Relaxed structures from a DFT study of interstitial O near the interface of amorphous Al2O3 on amorphous InGaZnO4

They can include metastable forms and reference structures, such as a clean host or a free molecule. Learned potentials proposed many of the starting structures, and made any amorphous part.

A periodic cell (Al52Ga20In20O159Zn20), relaxed in HSE06:
271
Lattice="11 0 0 0 11 0 0 0 25.6374" pbc="T T T"
O 7.611 9.517 0.273
O 0.309 9.935 0.27
Ga 8.333 3.809 0.366
In 2.625 3.966 0.511
Zn 6.895 0.273 0.614
O 5.728 7.205 0.641
Zn 3.633 0.537 0.701
Ga 5.715 5.323 1.132
O 9.037 5.366 1.122
In 3.611 7.536 1.075
O 1.427 7.721 1.118
In 9.445 9.106 1.11
O 5.871 3.233 1.19
In 0.005 6.152 1.153
O 3.864 5.42 1.317
O 3.1 2.219 1.624
O 9.101 2.7 1.629
Zn 0.008 2.9 1.64
O 3.381 9.763 1.554
O 0.439 0.983 1.76
Zn 1.516 9.641 1.847
O 5.645 0.324 2.145
O 0.96 4.478 2.178
O 9.727 7.542 2.549
Ga 5.832 2.082 2.566
O 8.9 10.532 2.611
O 6.434 5.578 2.896
Zn 8.507 5.812 2.979
O 4.398 7.721 3.082
Ga 10.469 0.304 3.155
Ga 2.911 2.007 3.42
In 4.405 9.897 3.404
Zn 8.86 2.809 3.549
O 0.497 9.718 3.518
O 1.167 6.712 3.694
O 7.186 1.931 3.802
O 4.655 2.66 3.894
Zn 5.067 4.675 4.035
Ga 1.412 4.861 3.956
Ga 10.843 7.959 3.964
O 2.994 0.318 4.075
O 9.3 4.512 4.274
Zn 2.987 7.109 4.273
In 6.117 7.37 4.309
O 6.192 9.435 4.323
O 1.706 2.981 4.351
In 7.616 10.908 4.353
O 10.126 1.463 4.521
O 3.263 5.166 4.57
Zn 1.738 10.146 5.015
O 7.979 6.922 5.055
O 3.099 8.812 5.147
Ga 5.726 2.346 5.527
Zn 0.115 2.873 5.627
O 6.223 4.142 5.553
O 0.856 4.845 5.837
O 10.731 8.066 5.752
O 8.915 10.121 5.773
O 6.658 0.878 6.039
In 8.275 5.001 5.972
O 5.141 6.803 6.11
In 2.788 3.964 6.32
O 4.127 2.254 6.552
Zn 0.342 6.47 6.703
In 8.786 8.214 6.691
O 0.992 10.675 6.737
In 9.945 0.472 6.928
In 3.967 8.249 6.957
Zn 2.758 0.863 7.103
O 9.733 2.57 7.102
O 1.486 2.497 7.161
O 4.238 10.338 7.345
Zn 5.648 5.343 7.384
O 9.465 6.23 7.374
O 1.848 7.577 7.587
O 7.457 4.43 7.806
O 7.07 8.774 7.825
Ga 0.915 9.177 7.849
In 6.421 10.794 7.764
O 3.976 4.449 7.961
O 8.423 0.387 8.416
In 8.055 2.557 8.536
Ga 4.367 2.683 8.521
O 10.201 8.874 8.453
O 6.04 1.891 8.624
In 0.245 3.029 8.77
Zn 8.594 5.5 9.015
O 3.316 1.133 9.082
O 4.235 8.267 9.064
O 10.939 0.981 9.238
Ga 3.892 10.156 9.223
O 5.915 6.058 9.278
O 1.989 9.698 9.332
Zn 2.263 7.506 9.569
In 6.326 8.09 9.647
O 9.48 3.809 9.663
O 5.668 10.385 9.877
Zn 1.627 0.499 10
O 1.615 3.893 10.04
Ga 10 7.91 10.05
O 8.335 7.049 10.199
In 9.372 0.193 10.374
O 4.471 3.397 10.365
Ga 4.7 5.251 10.363
O 0.474 6.893 10.384
Zn 6.02 1.33 10.53
O 7.933 1.738 10.628
O 3.204 6.351 10.774
Ga 2.829 3.018 11.194
O 9.734 9.339 11.223
O 2.108 1.397 11.613
In 1.14 5.296 11.635
In 9.145 3.007 11.717
O 3.402 9.314 11.807
O 5.906 8.411 11.937
O 5.428 5.872 12.03
Zn 7.531 6.337 11.97
Ga 4.223 7.47 11.96
O 5.201 1.203 12.234
O 10.08 0.963 12.269
Zn 5.039 10.292 12.296
O 10.984 3.556 12.354
O 8.146 4.63 12.489
O 2.781 4.198 12.584
Ga 0.815 1.233 12.883
Ga 9.785 8.933 13.024
O 8.286 7.79 13.204
Ga 2.267 9.082 13.263
Zn 4.351 4.863 13.442
O 0.517 8.263 13.386
O 3.25 7.32 13.481
Ga 5.996 1.992 13.637
O 0.362 5.613 13.577
O 7.857 2.181 13.71
Ga 6.66 8.42 13.773
O 1.462 10.732 13.78
O 5.879 3.782 14.034
O 6.264 10.187 14.024
Al 10.95 3.977 14.141
Al 7.709 4.097 14.11
O 0.43 2.183 14.407
O 9.492 10.035 14.473
Al 0.575 6.956 14.608
In 9.366 1.153 14.796
O 9.319 3.796 14.963
O 7.411 5.594 15.093
O 2.999 9.208 15.064
O 5.675 7.631 15.191
O 5.333 1.425 15.3
Al 3.612 7.487 15.288
O 4.125 5.661 15.36
O 10.13 7.269 15.547
Al 1.806 10.415 15.531
Al 6.188 10.916 15.626
O 2.986 3.315 15.703
O 1.938 6.719 15.653
O 0.704 4.24 15.854
Al 5.814 5.649 15.932
Al 9.749 8.999 15.909
Al 2.428 4.999 16.014
Al 1.251 2.495 16.075
Al 8.594 6.489 16.116
O 7.832 0.347 16.177
O 2.037 0.951 16.255
Al 4.499 2.678 16.29
O 8.135 8.297 16.317
O 0.352 9.678 16.34
O 10.379 1.938 16.647
O 5.467 9.764 16.738
Al 9.577 3.601 16.799
O 5.583 4.04 16.844
Al 6.454 8.248 16.898
O 9.053 5.252 17.267
O 3.889 7.677 17.253
O 7.942 2.811 17.441
O 6.563 6.482 17.365
O 4.182 1.714 17.719
O 2.651 10.15 17.67
Al 7.895 1.081 17.773
O 2.429 5.2 17.797
Al 4.127 9.326 17.796
O 1.496 2.604 18.012
Al 0.912 9.594 18.047
Al 2.502 1 18.065
Al 6.767 3.888 18.119
Al 2.677 6.866 18.287
O 10.305 3.576 18.547
O 1.33 7.952 18.515
O 6.451 0.432 18.561
Al 10.827 1.826 18.62
O 10.2 9.146 18.649
Al 1.136 4.3 18.707
O 6.707 8.553 18.69
O 0.824 0.234 18.807
O 9.275 0.831 18.818
O 0.172 5.774 19.101
Al 7.198 6.84 19.09
Al 9.429 5.141 19.17
Al 4.994 1.337 19.251
O 8.943 6.925 19.308
Al 10.687 7.497 19.308
O 5.733 3.001 19.431
O 7.415 4.93 19.363
O 4.513 9.419 19.607
Al 9.476 10.332 19.71
O 3.284 0.873 19.817
Al 6.375 9.986 19.787
O 3.479 6.747 19.881
O 1.962 4.192 20.347
O 0.46 1.958 20.418
O 5.997 6.572 20.422
O 7.975 10.18 20.522
Al 0.953 0.246 20.707
O 6.457 3.079 20.671
Al 4.797 7.853 20.713
O 5.592 0.579 20.81
O 9.691 4.791 20.936
O 2.026 9.783 20.851
Al 3.691 10.502 20.919
Al 6.236 4.909 20.977
Al 2.971 5.491 21.012
O 0.058 7.593 21.043
O 10.419 10.47 21.139
Al 1.307 3.001 21.496
O 6.099 8.946 21.458
O 4.44 4.63 21.621
Al 0.009 5.857 21.721
Al 1.633 8.209 21.79
Al 6.679 1.646 21.902
O 3.578 8.234 22.006
O 1.791 6.284 22.06
Al 7.579 9.639 22.144
O 8.329 2.374 22.342
Al 8.95 4.251 22.449
O 7.275 4.973 22.432
O 1.034 0.549 22.52
O 2.725 2.525 22.533
O 0.351 3.945 22.613
O 3.869 10.962 22.698
Al 4.189 3.438 22.927
Al 10.624 10.309 22.904
O 6.953 0.114 22.982
O 9.053 9.125 23.003
O 5.659 2.482 23.116
O 9.84 5.996 23.099
Al 2.499 0.905 23.316
O 0.775 8.918 23.299
O 5.076 6.465 23.594
Al 4.165 7.913 23.629
Al 5.329 10.825 23.697
Al 6.631 5.828 23.834
Al 9.322 7.516 23.777
Al 8.801 1.815 23.957
O 10.049 0.571 24.224
O 7.628 7.238 24.246
O 9.357 3.606 24.286
Al 0.156 3.951 24.337
O 5.376 9.141 24.252
O 4.113 3.541 24.689
O 2.846 8.044 24.751
O 2.199 0.541 24.969
Al 5.743 2.672 25.023
Al 1.07 8.428 25.029
O 5.191 0.852 25.132
O 7.524 1.974 25.19
O 6.747 4.665 25.183
O 1.062 5.15 25.212
O 10.297 7.707 25.247
Al 6.586 8.28 25.237
O 0.625 2.587 25.347
Al 0.505 0.759 25.538

A periodic cell (Al52Ga20In20O159Zn20, charge -1, net moment 1 μB), relaxed in HSE06:
271
Lattice="11 0 0 0 11 0 0 0 25.6374" pbc="T T T"
O 7.561 9.43 0.234
O 0.217 9.863 0.276
Ga 8.27 3.735 0.382
In 2.568 3.924 0.526
Zn 6.843 0.17 0.636
Zn 3.502 0.491 0.673
O 5.697 7.204 0.7
Ga 5.683 5.317 1.097
O 8.998 5.295 1.135
In 10.947 6.083 1.091
In 3.562 7.503 1.11
O 1.355 7.665 1.131
In 9.374 9.021 1.083
O 5.841 3.16 1.197
O 3.83 5.38 1.322
O 3.044 2.16 1.643
Zn 10.963 2.842 1.649
O 3.312 9.756 1.605
O 9.047 2.646 1.671
O 0.365 0.91 1.761
Zn 1.437 9.597 1.84
O 0.925 4.446 2.17
O 5.736 0.239 2.284
O 9.677 7.493 2.548
Ga 5.813 2.036 2.581
O 8.821 10.475 2.598
O 6.41 5.553 2.881
Zn 8.476 5.77 2.969
O 4.34 7.694 3.108
Ga 10.384 0.249 3.151
Ga 2.879 1.99 3.445
O 0.442 9.687 3.526
In 4.322 9.869 3.457
Zn 8.843 2.797 3.584
O 1.146 6.699 3.724
O 7.153 1.957 3.85
O 4.63 2.639 3.896
Ga 1.396 4.856 3.949
Zn 5.05 4.643 4.001
Ga 10.795 7.924 3.955
O 2.951 0.326 4.154
O 1.665 2.987 4.348
O 9.309 4.502 4.291
Zn 2.952 7.101 4.335
In 6.078 7.332 4.308
In 7.481 10.868 4.285
O 6.077 9.394 4.434
O 10.113 1.415 4.549
O 3.258 5.152 4.562
Zn 1.655 10.139 5.036
O 7.944 6.923 5.069
O 3.046 8.827 5.167
Ga 5.765 2.368 5.521
O 6.228 4.173 5.54
Zn 0.135 2.916 5.652
O 10.702 8.084 5.745
O 8.823 10.086 5.693
O 0.882 4.88 5.869
In 8.279 5.019 5.979
O 6.69 0.898 6.062
O 5.106 6.83 6.135
In 2.815 4.008 6.343
O 4.172 2.302 6.565
In 9.848 0.515 6.725
Zn 0.357 6.52 6.718
In 8.765 8.229 6.694
O 0.916 10.73 6.745
In 3.985 8.326 6.964
Zn 2.791 0.911 7.086
O 9.766 2.598 7.087
O 1.521 2.521 7.166
O 4.253 10.408 7.341
Zn 5.664 5.398 7.405
O 9.467 6.267 7.371
O 1.849 7.662 7.598
O 7.465 4.466 7.818
In 6.469 10.862 7.815
O 7.09 8.836 7.875
Ga 0.898 9.254 7.88
O 4.007 4.494 7.97
O 8.509 0.443 8.406
In 8.121 2.6 8.545
Ga 4.426 2.735 8.522
O 10.197 8.923 8.485
O 6.107 1.948 8.663
In 0.315 3.074 8.795
Zn 8.601 5.564 9.019
O 3.354 1.202 9.084
O 4.273 8.364 9.075
Ga 3.935 10.253 9.225
O 5.943 6.122 9.294
O 2.019 9.773 9.332
O 10.985 1.13 9.487
O 9.525 3.874 9.623
Zn 2.313 7.618 9.573
In 6.352 8.149 9.693
O 5.685 10.511 9.921
Zn 1.689 0.545 10.05
O 1.744 3.947 9.995
Ga 10.033 7.983 10.092
O 8.38 7.106 10.22
In 9.405 0.237 10.424
O 4.564 3.446 10.364
Ga 4.751 5.307 10.406
O 0.531 6.99 10.38
Zn 6.063 1.482 10.614
O 8.02 1.776 10.68
O 3.256 6.447 10.777
Ga 2.909 3.05 11.191
O 9.803 9.419 11.292
O 2.214 1.427 11.645
In 1.298 5.411 11.581
In 9.255 3.114 11.688
O 5.952 8.504 11.907
O 3.453 9.395 11.861
O 5.473 5.962 12.047
Zn 7.561 6.386 11.992
Ga 4.275 7.563 11.988
O 0.081 3.733 12.218
O 5.224 1.37 12.325
Zn 5.067 10.433 12.316
O 8.087 4.626 12.402
O 10.142 1.107 12.534
O 2.911 4.272 12.529
Ga 0.975 1.267 12.968
Ga 9.852 8.941 13.106
O 8.317 7.843 13.181
Ga 2.343 9.132 13.33
O 0.607 8.31 13.378
Zn 4.356 5.025 13.494
O 3.332 7.351 13.522
O 0.689 5.681 13.595
Ga 5.931 2.168 13.791
O 7.794 2.275 13.794
Ga 6.705 8.515 13.75
O 1.548 10.777 13.873
Al 0.208 4.048 14.013
O 6.322 10.296 13.973
Al 7.851 4.138 14.089
O 5.917 3.978 14.186
O 0.993 2.47 14.297
O 9.529 10.039 14.535
Al 0.685 7.033 14.641
In 9.365 1.163 14.663
O 9.565 3.912 14.684
O 7.55 5.62 15.054
O 5.717 7.724 15.125
O 3.11 9.255 15.094
O 5.298 1.464 15.43
O 4.191 5.715 15.438
Al 3.726 7.542 15.362
O 10.18 7.37 15.469
Al 1.949 10.464 15.622
Al 6.242 10.969 15.599
O 2.017 6.794 15.734
Al 5.913 5.403 15.845
O 3.054 3.4 15.859
O 0.724 4.284 15.947
Al 9.809 9.056 16.023
O 7.863 0.392 16.147
Al 1.399 2.509 16.076
Al 2.468 5.068 16.111
Al 8.659 6.561 16.102
O 2.268 0.995 16.34
O 0.477 9.695 16.329
O 10.498 1.932 16.379
O 8.171 8.324 16.359
Al 4.455 2.634 16.542
Al 9.93 3.802 16.536
O 5.563 9.744 16.648
O 8.265 3.098 16.828
Al 6.454 8.15 16.849
O 5.609 3.964 16.906
O 9.365 5.409 17.185
O 6.642 6.38 17.234
O 3.957 7.759 17.33
Al 8.193 1.448 17.477
O 2.739 10.147 17.793
Al 6.999 3.664 17.902
O 2.373 5.248 17.879
O 1.492 2.583 18.047
Al 4.301 9.418 17.974
Al 0.967 9.571 18.043
O 4.119 1.923 18.123
Al 2.523 1 18.255
Al 2.706 6.921 18.327
O 6.798 1.982 18.391
O 10.353 3.583 18.434
O 1.256 7.9 18.492
O 10.122 9.144 18.486
O 5.528 10.76 18.507
Al 10.868 1.836 18.64
O 0.769 0.198 18.74
O 9.302 0.884 18.68
O 6.513 8.348 18.677
Al 1.131 4.281 18.778
Al 7.101 6.63 19.027
Al 9.385 5.072 19.086
O 7.451 4.726 19.193
Al 5.38 1.562 19.328
O 8.856 6.854 19.266
Al 10.58 7.511 19.253
O 0.15 5.747 19.376
Al 9.421 10.365 19.588
O 4.358 9.149 19.84
O 3.392 6.621 19.938
Al 6.22 9.699 19.869
O 2.828 0.772 20.109
O 0.328 1.903 20.398
O 1.901 4.06 20.415
O 5.909 6.301 20.363
O 7.888 10.109 20.367
Al 1.009 0.203 20.632
O 5.896 2.877 20.599
O 5.573 0.408 20.707
O 9.553 4.666 20.845
Al 4.729 7.619 20.801
O 1.906 9.589 20.875
Al 3.538 10.371 20.927
Al 6.058 4.628 20.971
O 10.874 7.68 20.998
O 10.362 10.475 21.032
Al 2.825 5.409 21.077
Al 10.805 5.898 21.42
Al 1.181 2.868 21.534
O 6.16 8.705 21.478
O 4.279 4.63 21.787
Al 1.504 8.095 21.793
Al 6.553 1.674 21.855
O 1.546 6.206 21.991
O 3.496 8.004 22.089
Al 7.575 9.602 22.059
O 8.231 2.306 22.32
Al 8.951 4.138 22.399
O 7.184 4.802 22.392
O 0.984 0.465 22.473
O 2.596 2.475 22.638
O 0.062 3.639 22.624
O 3.822 10.866 22.695
Al 10.578 10.258 22.8
O 6.879 0.052 22.907
O 9.76 5.938 22.948
O 9.022 9.084 22.943
Al 4.082 3.35 22.988
O 5.543 2.36 23.174
Al 2.432 0.807 23.296
O 0.696 8.85 23.3
O 5.085 6.429 23.74
Al 9.301 7.45 23.691
Al 4.115 7.838 23.691
Al 5.291 10.769 23.694
Al 6.631 5.726 23.786
Al 8.71 1.741 23.932
O 9.987 0.513 24.184
O 7.62 7.148 24.215
O 9.248 3.531 24.34
Al 0.059 3.822 24.333
O 5.323 9.088 24.254
O 4.057 3.455 24.753
O 2.79 8.005 24.803
O 2.098 0.441 24.949
Al 1 8.373 25.022
Al 5.675 2.563 25.057
O 5.125 0.741 25.188
O 7.454 1.865 25.199
O 6.711 4.622 25.204
O 0.995 5.043 25.167
O 10.248 7.613 25.204
Al 6.541 8.179 25.181
O 0.549 2.502 25.384
Al 0.401 0.684 25.514

A periodic cell (Al52Ga20In20O159Zn20, charge -1, net moment 1 μB), relaxed in HSE06:
271
Lattice="11 0 0 0 11 0 0 0 25.6374" pbc="T T T"
O 7.615 9.476 0.254
O 0.317 9.903 0.303
Ga 8.336 3.834 0.419
In 2.635 3.946 0.513
Zn 6.914 0.224 0.643
Zn 3.585 0.52 0.687
O 5.754 7.221 0.69
Ga 5.729 5.331 1.118
In 0.012 6.138 1.134
In 3.63 7.523 1.065
O 1.442 7.694 1.119
In 9.444 9.08 1.085
O 5.87 3.202 1.203
O 9.045 5.379 1.191
O 3.878 5.407 1.313
O 3.103 2.19 1.637
O 3.388 9.771 1.579
O 9.111 2.704 1.666
Zn 0.02 2.887 1.656
O 0.434 0.967 1.786
Zn 1.521 9.598 1.864
O 0.976 4.474 2.175
O 5.783 0.268 2.277
Ga 5.858 2.066 2.581
O 9.733 7.556 2.551
O 8.886 10.531 2.583
O 6.435 5.553 2.899
Zn 8.526 5.833 3.037
O 4.38 7.702 3.081
Ga 10.451 0.279 3.163
Ga 2.908 1.997 3.433
In 4.388 9.874 3.436
O 0.497 9.711 3.528
Zn 8.882 2.812 3.575
O 1.159 6.707 3.704
O 7.203 1.973 3.837
O 4.657 2.643 3.894
Zn 5.066 4.648 4.013
Ga 1.417 4.86 3.953
Ga 10.839 7.959 3.967
O 2.998 0.319 4.108
O 1.696 2.982 4.348
O 9.353 4.497 4.315
Zn 2.978 7.097 4.272
In 6.099 7.325 4.301
In 7.529 10.886 4.262
O 6.146 9.382 4.392
O 10.149 1.427 4.561
O 3.27 5.154 4.562
O 7.98 6.881 5.023
Zn 1.727 10.151 5.028
O 3.077 8.804 5.138
Ga 5.726 2.349 5.53
Zn 0.12 2.925 5.633
O 6.219 4.146 5.56
O 8.857 10.094 5.683
O 0.882 4.87 5.85
O 10.711 8.07 5.752
O 6.623 0.849 5.999
In 8.284 4.978 5.99
O 5.123 6.798 6.114
In 2.801 3.983 6.331
O 4.128 2.271 6.559
Zn 0.337 6.489 6.716
In 8.769 8.214 6.665
O 0.95 10.695 6.724
In 9.892 0.507 6.754
In 3.953 8.257 6.948
Zn 2.748 0.882 7.101
O 9.726 2.605 7.073
O 1.493 2.515 7.159
O 4.209 10.347 7.323
Zn 5.649 5.351 7.385
O 9.455 6.235 7.375
O 1.828 7.614 7.587
In 6.427 10.785 7.729
O 7.449 4.429 7.819
O 7.069 8.765 7.807
Ga 0.888 9.218 7.862
O 3.981 4.46 7.976
O 8.452 0.398 8.335
In 8.065 2.553 8.528
Ga 4.378 2.69 8.531
O 10.18 8.878 8.455
O 6.047 1.889 8.609
In 0.249 3.027 8.769
Zn 8.591 5.498 9.023
O 3.328 1.137 9.084
O 4.228 8.28 9.053
O 10.978 1.001 9.246
Ga 3.892 10.168 9.204
O 5.911 6.078 9.269
O 1.981 9.717 9.334
Zn 2.252 7.525 9.562
In 6.322 8.107 9.644
O 9.483 3.806 9.66
O 5.691 10.375 9.817
Zn 1.647 0.516 10.032
O 1.614 3.908 10.037
Ga 9.988 7.907 10.045
O 8.325 7.049 10.197
In 9.401 0.178 10.304
O 4.472 3.417 10.368
Ga 4.696 5.271 10.353
O 0.466 6.894 10.369
Zn 6.044 1.285 10.508
O 7.948 1.709 10.587
O 3.204 6.373 10.76
Ga 2.83 3.045 11.2
O 9.715 9.34 11.206
O 2.132 1.422 11.638
In 1.116 5.302 11.631
In 9.146 2.972 11.715
O 3.39 9.34 11.798
Ga 4.219 7.492 11.948
O 5.891 8.446 11.935
O 5.43 5.901 12.016
Zn 7.531 6.341 11.973
O 10.095 0.958 12.194
O 5.217 1.199 12.206
O 10.991 3.541 12.351
Zn 5.006 10.305 12.355
O 8.176 4.635 12.465
O 2.771 4.236 12.581
Ga 0.796 1.251 12.871
Ga 9.766 8.964 13.014
O 8.269 7.815 13.189
Ga 2.248 9.092 13.249
Zn 4.347 4.892 13.438
O 0.498 8.279 13.361
O 0.288 5.633 13.546
O 3.24 7.336 13.462
Ga 6.003 2.005 13.608
O 7.868 2.183 13.673
Ga 6.648 8.435 13.779
O 1.449 10.744 13.761
O 5.891 3.8 13.951
O 6.247 10.201 14.041
Al 10.921 3.986 14.131
Al 7.706 4.119 14.085
O 0.373 2.17 14.406
O 9.462 10.069 14.458
Al 0.54 6.967 14.583
In 9.345 1.183 14.836
O 9.291 3.8 14.964
O 2.985 9.222 15.043
O 7.407 5.62 15.065
O 5.652 7.65 15.184
O 5.321 1.445 15.257
Al 3.594 7.5 15.279
O 4.111 5.679 15.35
O 10.099 7.309 15.513
Al 1.79 10.428 15.514
O 1.915 6.725 15.611
Al 6.167 10.944 15.642
O 2.969 3.324 15.702
O 0.702 4.253 15.795
Al 5.81 5.655 15.918
Al 9.72 9.029 15.894
Al 2.403 5.009 16.002
Al 1.225 2.514 16.075
Al 8.572 6.52 16.112
O 7.808 0.388 16.197
O 1.99 0.962 16.239
Al 4.477 2.67 16.283
O 8.109 8.332 16.302
O 0.328 9.696 16.307
O 10.351 1.976 16.658
O 5.591 4.034 16.744
Al 9.532 3.632 16.811
O 5.455 9.783 16.752
Al 6.438 8.264 16.908
O 9.143 5.322 17.244
O 3.856 7.69 17.248
O 6.569 6.499 17.338
O 7.908 2.864 17.458
O 2.621 10.145 17.641
O 4.161 1.631 17.654
Al 7.872 1.137 17.798
O 2.338 5.223 17.788
Al 4.107 9.343 17.804
Al 2.488 1.002 18.049
O 1.482 2.616 18.002
Al 0.881 9.605 18.012
Al 6.628 3.841 18.163
Al 2.648 6.875 18.291
O 10.316 3.618 18.537
O 1.273 7.946 18.461
O 6.429 0.521 18.589
Al 10.818 1.842 18.616
O 10.157 9.178 18.607
O 6.678 8.551 18.701
O 0.808 0.231 18.784
O 9.266 0.86 18.812
Al 1.12 4.294 18.767
Al 7.169 6.816 19.099
Al 9.38 5.14 19.167
Al 4.972 1.51 19.269
O 5.394 3.246 19.293
O 7.44 4.929 19.284
O 0.182 5.79 19.319
O 8.929 6.94 19.307
Al 10.65 7.544 19.289
O 4.491 9.421 19.602
Al 9.454 10.36 19.701
O 3.238 0.939 19.804
Al 6.333 10.027 19.776
O 3.458 6.717 19.866
O 0.442 1.946 20.392
O 1.959 4.134 20.384
O 5.976 6.479 20.42
O 7.947 10.212 20.511
Al 0.966 0.239 20.68
Al 4.803 7.809 20.7
O 5.505 0.567 20.81
O 6.777 2.985 20.775
Al 6.258 4.725 20.902
O 9.645 4.758 20.909
O 2.078 9.806 20.864
Al 3.743 10.596 20.893
Al 2.97 5.453 21.022
O 0.035 7.726 21.012
O 10.42 10.471 21.116
O 6.099 8.908 21.436
Al 1.258 2.952 21.53
Al 10.94 5.95 21.51
O 4.431 4.597 21.679
Al 1.646 8.218 21.775
Al 6.725 1.644 21.938
O 1.712 6.262 21.98
O 3.574 8.129 22.012
Al 7.567 9.62 22.124
Al 9.014 4.174 22.441
O 7.308 4.926 22.423
O 1.012 0.559 22.504
O 8.412 2.317 22.454
O 2.693 2.517 22.582
O 0.172 3.726 22.648
O 3.854 10.944 22.722
Al 10.622 10.307 22.885
O 6.931 0.077 22.97
Al 4.189 3.391 22.953
O 9.894 6.011 23.012
O 9.055 9.12 22.984
O 5.643 2.403 23.166
Al 2.475 0.878 23.316
O 0.789 8.929 23.299
Al 4.178 7.886 23.631
O 5.108 6.454 23.696
Al 9.348 7.495 23.734
Al 5.324 10.819 23.71
Al 6.669 5.782 23.8
Al 8.847 1.813 24.063
O 7.66 7.201 24.233
O 5.381 9.123 24.245
O 10.074 0.539 24.282
O 9.352 3.613 24.414
Al 0.151 3.903 24.36
O 4.123 3.497 24.72
O 2.857 8.038 24.756
O 2.176 0.496 24.966
Al 1.078 8.416 25.021
Al 5.746 2.612 25.054
O 5.19 0.793 25.197
O 7.522 1.915 25.243
O 6.768 4.667 25.216
O 1.073 5.119 25.198
O 10.315 7.681 25.225
Al 6.593 8.234 25.206
O 0.651 2.56 25.391
Al 0.5 0.729 25.563
